Relaxed surfaces of Sr2Pt4In3 (Cmce)

Miller indices refer to the conventional cell with roughly a = 6.1 Å, b = 16.8 Å, c = 7.8 Å. A slab's termination, or an adsorbate's site, needn't be the most stable one. Unless it was free, the lattice is the bulk crystal's, which may come from another functional.

A (021) slab (12 In, 16 Pt and 8 Sr atoms), relaxed in r2SCAN with the first 15 atoms held:
36
Lattice="6.0813 0 0 -3.0407 11.3275 0 0 0 26.0605" pbc="T T F"
Pt 1.52 2.166 11.133
Pt 4.561 2.166 11.133
Pt 3.041 4.805 11.508
In -1.52 7.13 11.775
In 1.52 7.13 11.775
Sr 0 10.559 12.161
Pt 3.041 9.31 12.571
Sr 0 4.29 12.717
In 3.041 2.591 13.343
Sr 0 0.892 13.969
Pt 0 7.199 14.115
Sr 3.041 5.949 14.525
In -1.52 9.379 14.911
In 1.52 9.379 14.911
Pt 3.041 0.376 15.179
In 0 8.815 7.778
Sr 3.041 7.308 8.148
Sr 3.041 0.943 8.65
Pt 0 2.262 8.874
In 1.536 4.41 9.176
In 4.546 4.41 9.176
Pt 0 6.642 9.506
Pt -1.551 9.162 9.951
Pt 1.551 9.162 9.951
In -3.041 11.325 10.46
Pt 1.63 3.105 15.543
Pt 4.451 3.105 15.543
In 0 5.276 16.237
Pt -1.7 7.331 16.742
Pt 1.7 7.331 16.742
Pt 3.041 9.793 17.171
In 1.526 0.74 17.537
In 4.556 0.74 17.537
Pt 0 2.905 17.664
Sr 3.041 4.356 18.005
Sr 0 9.089 18.318

A (101) slab (30 In, 40 Pt and 20 Sr atoms), relaxed in r2SCAN:
90
Lattice="9.7812 0 0 0 16.6881 0 0 0 25.7817" pbc="T T F"
Sr 6.343 2.115 7.63
Sr 1.452 14.573 7.63
In 9.348 4.079 7.802
In 4.457 12.61 7.802
In 4.254 4.616 7.942
In 9.144 12.072 7.942
In 6.568 8.164 8.072
In 1.677 8.525 8.072
Pt 6.853 5.378 8.334
Pt 1.724 5.663 8.265
Pt 6.614 11.025 8.265
Pt 1.963 11.31 8.334
Pt 9.038 1.454 8.385
Pt 4.067 7.263 8.365
Pt 8.958 9.425 8.365
Pt 4.147 15.234 8.385
Sr 2.271 1.664 8.459
Sr 7.162 15.024 8.459
Sr 9.143 6.669 10.015
Sr 4.253 10.019 10.015
Pt 4.732 2.893 10.306
Pt 9.622 13.796 10.306
In 4.763 0.054 10.488
Pt 7.202 1.11 10.532
In 7.364 3.847 10.509
In 2.451 4.406 10.506
In 7.342 12.283 10.506
In 2.473 12.841 10.509
Pt 2.311 15.578 10.532
In 9.654 16.634 10.488
Pt 2.324 7.244 10.555
Pt 7.214 9.445 10.555
Pt 0.151 2.905 10.666
Pt 5.041 13.783 10.666
Sr 5.381 6.627 10.979
Sr 0.49 10.061 10.979
Sr 2.442 1.7 12.457
Sr 7.333 14.988 12.457
Pt 7.76 5.426 12.774
Pt 2.87 11.263 12.774
Pt 5.445 1.12 12.891
In 5.445 3.853 12.891
In 0.555 4.492 12.891
Pt 0.555 7.228 12.891
In 3 8.344 12.891
In 7.891 8.344 12.891
Pt 5.445 9.46 12.891
In 5.445 12.197 12.891
In 0.555 12.835 12.891
Pt 0.555 15.568 12.891
Pt 3.131 5.426 13.008
Pt 8.021 11.263 13.008
Sr 8.449 1.7 13.324
Sr 3.558 14.988 13.324
Sr 5.51 6.627 14.803
Sr 0.619 10.061 14.803
Pt 0.959 2.905 15.116
Pt 5.85 13.783 15.116
Pt 3.689 1.11 15.25
Pt 8.567 7.244 15.227
Pt 3.677 9.445 15.227
Pt 8.58 15.578 15.25
In 6.128 0.054 15.293
In 3.527 3.847 15.273
In 8.44 4.406 15.275
In 3.549 12.283 15.275
In 8.417 12.841 15.273
In 1.237 16.634 15.293
Pt 6.159 2.893 15.476
Pt 1.269 13.796 15.476
Sr 1.747 6.669 15.767
Sr 6.638 10.019 15.767
Sr 8.62 1.664 17.322
Sr 3.729 15.024 17.322
Pt 1.853 1.454 17.397
Pt 4.038 5.378 17.448
Pt 6.824 7.263 17.416
Pt 1.933 9.425 17.416
Pt 8.928 11.31 17.448
Pt 6.743 15.234 17.397
Pt 9.167 5.663 17.517
Pt 4.277 11.025 17.517
In 4.323 8.164 17.709
In 9.213 8.525 17.709
In 6.637 4.616 17.84
In 1.747 12.072 17.84
In 1.543 4.079 17.98
In 6.433 12.61 17.98
Sr 4.548 2.115 18.151
Sr 9.439 14.573 18.151

A (150) slab (24 In, 32 Pt and 16 Sr atoms), relaxed in r2SCAN:
72
Lattice="7.6609 0 0 0 17.3425 0 0 0 26.4563" pbc="T T F"
In 5.527 15.483 7.8
Sr 4.556 2.995 8.031
Sr 3.571 10.388 8.116
In 3.975 6.561 8.155
Pt 2.203 4.608 8.294
Pt 3.723 13.531 8.271
In 1.912 15.555 8.28
Pt 3.888 0.039 8.796
Pt 5.775 8.464 8.794
In 6.141 12.665 8.879
Pt 0.02 10.475 9.138
Sr 0.742 7.248 9.203
Pt 1.972 2.058 9.511
Sr 6.935 0.509 9.603
In 0.003 3.887 9.625
In 1.604 12.703 9.674
Pt 5.825 5.773 9.929
Pt 7.501 14.806 9.922
Pt 3.617 7.986 10.596
Pt 1.872 16.839 10.816
In 5.659 10.062 10.876
Sr 4.472 15.091 10.941
Sr 3.181 4.757 11.118
In 1.841 10.006 11.074
In 3.89 1.286 11.225
Pt 5.766 3.199 11.4
Pt 3.793 11.97 11.37
Pt 0.113 5.317 12.146
In 5.74 7.235 12.217
Pt 1.866 14.081 12.157
Sr 6.888 12.61 12.458
In 7.605 15.974 12.509
Sr 0.652 2.092 12.55
In 1.831 7.414 12.634
Pt 7.473 9.312 12.829
Pt 5.726 0.526 12.997
Pt 1.895 11.452 13.459
Pt 3.642 2.667 13.627
In 5.662 4.564 13.822
Sr 4.482 9.887 13.906
In 3.775 13.347 13.947
Sr 3.057 16.712 13.998
In 1.91 4.744 14.239
Pt 3.943 6.662 14.31
Pt 5.696 15.241 14.299
Pt 7.624 0.009 15.087
Pt 1.935 8.78 15.056
In 0.06 10.692 15.232
Sr 7.011 7.222 15.339
In 5.672 1.973 15.382
Sr 0.641 14.23 15.516
In 1.828 1.917 15.58
Pt 5.703 12.482 15.64
Pt 7.447 3.993 15.86
Pt 1.995 6.206 16.528
Pt 3.67 14.515 16.534
In 3.834 8.092 16.831
In 5.435 16.618 16.782
Pt 5.802 9.92 16.945
Sr 3.105 11.47 16.853
Pt 3.851 1.504 17.319
Sr 4.573 4.731 17.253
In 2.31 16.657 17.577
Pt 1.945 3.515 17.662
Pt 0.057 11.94 17.66
Pt 6.034 7.371 18.162
In 5.743 13.767 18.176
Pt 7.554 15.791 18.185
Sr 7.402 1.591 18.34
In 0.145 5.418 18.302
Sr 0.725 8.984 18.426
In 1.696 13.838 18.656

A (111) slab (18 In, 24 Pt and 12 Sr atoms), relaxed in r2SCAN with the first 20 atoms held:
54
Lattice="8.8808 0 0 -2.0821 9.557 0 0 0 29.0439" pbc="T T F"
Sr 7.307 2.176 12.184
Sr 1.574 3.965 12.28
Pt 1.631 0.923 12.556
Sr 0.532 7.64 13.103
In 4.222 1.488 13.313
In 3.618 6.361 13.441
Pt 4.1 9.086 13.647
Pt 5.141 4.074 13.821
Pt 6.209 6.926 14.198
In 0 0 14.522
In -1.041 4.778 14.522
Pt 0.589 2.631 14.846
Pt 1.658 5.483 15.223
Pt 2.699 0.471 15.397
In 3.181 3.196 15.603
In 2.576 8.069 15.731
Sr 6.266 1.917 15.941
Pt 5.168 8.634 16.488
Sr 5.225 5.592 16.764
Sr -0.509 7.381 16.86
Sr 4.038 0.506 7.788
In 4.65 7.62 8.36
Sr 2.539 4.477 8.489
Pt 2.023 7.376 8.503
In 5.908 3.031 8.736
Pt 7.15 0.684 9.317
Pt 6.237 5.672 9.3
In 0.941 1.471 9.828
Pt -0.529 3.695 9.787
In -0.049 6.346 9.896
Pt 0.51 8.962 10.329
Pt 3.677 2.085 10.524
Pt 2.721 6.556 10.961
In 3.144 9.296 11
In 4.646 4.583 11.149
Sr 6.252 8.132 11.297
Pt 7.264 5.301 11.952
Pt -0.466 4.256 17.091
Sr 0.547 1.425 17.747
In 2.153 4.974 17.895
In 3.655 0.261 18.043
Pt 4.078 3.001 18.083
Pt 3.122 7.472 18.52
Pt 6.289 0.595 18.715
In 6.847 3.211 19.148
In 5.858 8.086 19.216
Pt 7.328 5.862 19.257
Pt 0.562 3.885 19.744
Pt -0.352 8.873 19.727
In 0.891 6.526 20.308
Pt 4.776 2.181 20.54
Sr 4.259 5.08 20.555
In 2.148 1.937 20.684
Sr 2.761 9.051 21.256
